Relaxed crystal structures

CsSc(SO4)2 (P-3m1), relaxed in r2SCAN:
{"group": "P-3m1", "cell": {"a": 5.288, "c": 8.49}, "sites": [["Cs", "1a", 0, 0, 0], ["Sc", "1b", 0, 0, 0.5], ["S", "2d", "1/3", "2/3", 0.2934], ["O", "2d", "1/3", "2/3", 0.1228], ["O", "6i", 0.1816, 0.8184, 0.3542]]}

CsFe(SO4)2 (P-3), relaxed in r2SCAN:
{"group": "P-3", "cell": {"a": 4.92, "c": 8.797}, "sites": [["Cs", "1a", 0, 0, 0], ["Fe", "1b", 0, 0, 0.5], ["S", "2d", "1/3", "2/3", 0.3095], ["O", "2d", "1/3", "2/3", 0.1443], ["O", "6g", 0.2842, 0.3607, 0.3664]]}

CsCoAlO4 (Pna21), relaxed in r2SCAN:
{"group": "Pna2_1", "cell": {"a": 9.041, "b": 9.697, "c": 5.629}, "sites": [["Cs", "4a", 0.4994, 0.2123, 0.75], ["Co", "4a", 0.3059, 0.419, 0.2677], ["Al", "4a", 0.1934, 0.0831, 0.2672], ["O", "4a", -0.0001, 0.0763, 0.2642], ["O", "4a", 0.2467, 0.2503, 0.3455], ["O", "4a", 0.2631, 0.9694, 0.4835], ["O", "4a", 0.2622, 0.0377, 0.9871]]}

CsRu(PO4)2 (P-3), relaxed in r2SCAN:
{"group": "P-3", "cell": {"a": 4.852, "c": 9.145}, "sites": [["Cs", "1a", 0, 0, 0], ["Ru", "1b", 0, 0, 0.5], ["P", "2d", "1/3", "2/3", 0.3155], ["O", "2d", "1/3", "2/3", 0.1532], ["O", "6g", 0.2918, 0.3484, 0.377]]}

CsRu(PO4)2 (P-3), relaxed in r2SCANh:
{"group": "P-3", "cell": {"a": 4.831, "c": 9.17}, "sites": [["Cs", "1a", 0, 0, 0], ["Ru", "1b", 0, 0, 0.5], ["P", "2d", "1/3", "2/3", 0.3161], ["O", "2d", "1/3", "2/3", 0.1549], ["O", "6g", 0.2908, 0.3479, 0.3779]]}

CsRu(PO4)2 (P-3m1), relaxed in r2SCAN:
{"group": "P-3m1", "cell": {"a": 5.162, "c": 8.707}, "sites": [["Cs", "1a", 0, 0, 0], ["Ru", "1b", 0, 0, 0.5], ["P", "2d", "1/3", "2/3", 0.3056], ["O", "2d", "1/3", "2/3", 0.1354], ["O", "6i", 0.1715, 0.8285, 0.3683]]}

Cs2Tc(PO4)2 (P-3), relaxed in r2SCAN:
{"group": "P-3", "cell": {"a": 5.137, "c": 9.809}, "sites": [["Cs", "2d", "1/3", "2/3", 0.8562], ["Tc", "1b", 0, 0, 0.5], ["P", "2d", "1/3", "2/3", 0.3332], ["O", "2d", "1/3", "2/3", 0.1782], ["O", "6g", 0.2693, 0.3542, 0.3833]]}

CsOs(PO4)2 (P-3), relaxed in r2SCAN:
{"group": "P-3", "cell": {"a": 4.87, "c": 9.171}, "sites": [["Cs", "1a", 0, 0, 0], ["Os", "1b", 0, 0, 0.5], ["P", "2d", "1/3", "2/3", 0.3138], ["O", "2d", "1/3", "2/3", 0.1523], ["O", "6g", 0.2893, 0.3491, 0.3763]]}

CsRu(PO4)2 (C2/m), relaxed in r2SCAN:
{"group": "C2/m", "cell": {"a": 8.165, "b": 5.203, "c": 8.808, "beta": 95.85}, "sites": [["Cs", "2c", 0, 0, 0.5], ["Ru", "2a", 0, 0, 0], ["P", "4i", 0.373, 0, 0.1796], ["O", "4i", 0.2346, 0, 0.0444], ["O", "4i", 0.3197, 0, 0.3353], ["O", "8j", 0.4831, 0.2397, 0.1555]]}

CsRu(AsO4)2 (C2/m), relaxed in r2SCAN:
{"group": "C2/m", "cell": {"a": 8.306, "b": 5.409, "c": 8.888, "beta": 96.17}, "sites": [["Cs", "2c", 0, 0, 0.5], ["Ru", "2a", 0, 0, 0], ["As", "4i", 0.3753, 0, 0.1799], ["O", "4i", 0.233, 0, 0.0249], ["O", "4i", 0.3187, 0, 0.3495], ["O", "8j", 0.4985, 0.2506, 0.1571]]}

CsRu(PO4)2 (C2/m), relaxed in r2SCANh:
{"group": "C2/m", "cell": {"a": 8.148, "b": 5.18, "c": 8.811, "beta": 95.7}, "sites": [["Cs", "2c", 0, 0, 0.5], ["Ru", "2a", 0, 0, 0], ["P", "4i", 0.3721, 0, 0.1795], ["O", "4i", 0.2334, 0, 0.0454], ["O", "4i", 0.3193, 0, 0.3347], ["O", "8j", 0.4819, 0.24, 0.1542]]}

CsRu(PO4)2 (P-3c1), relaxed in r2SCAN:
{"group": "P-3c1", "cell": {"a": 4.852, "c": 18.291}, "sites": [["Cs", "2a", 0, 0, 0.25], ["Ru", "2b", 0, 0, 0], ["P", "4d", "1/3", "2/3", 0.4077], ["O", "4d", "1/3", "2/3", 0.3266], ["O", "12g", 0.2918, 0.3484, 0.4385]]}

CsRu(PO4)2 (C2/m), relaxed in r2SCAN:
{"group": "C2/m", "cell": {"a": 8.213, "b": 5.191, "c": 9.044, "beta": 105.75}, "sites": [["Cs", "2d", 0, 0.5, 0.5], ["Ru", "2a", 0, 0, 0], ["P", "4i", 0.7015, 0, 0.1798], ["O", "4i", 0.7846, 0, 0.0445], ["O", "4i", 0.8174, 0, 0.337], ["O", "8j", 0.5813, 0.2391, 0.156]]}
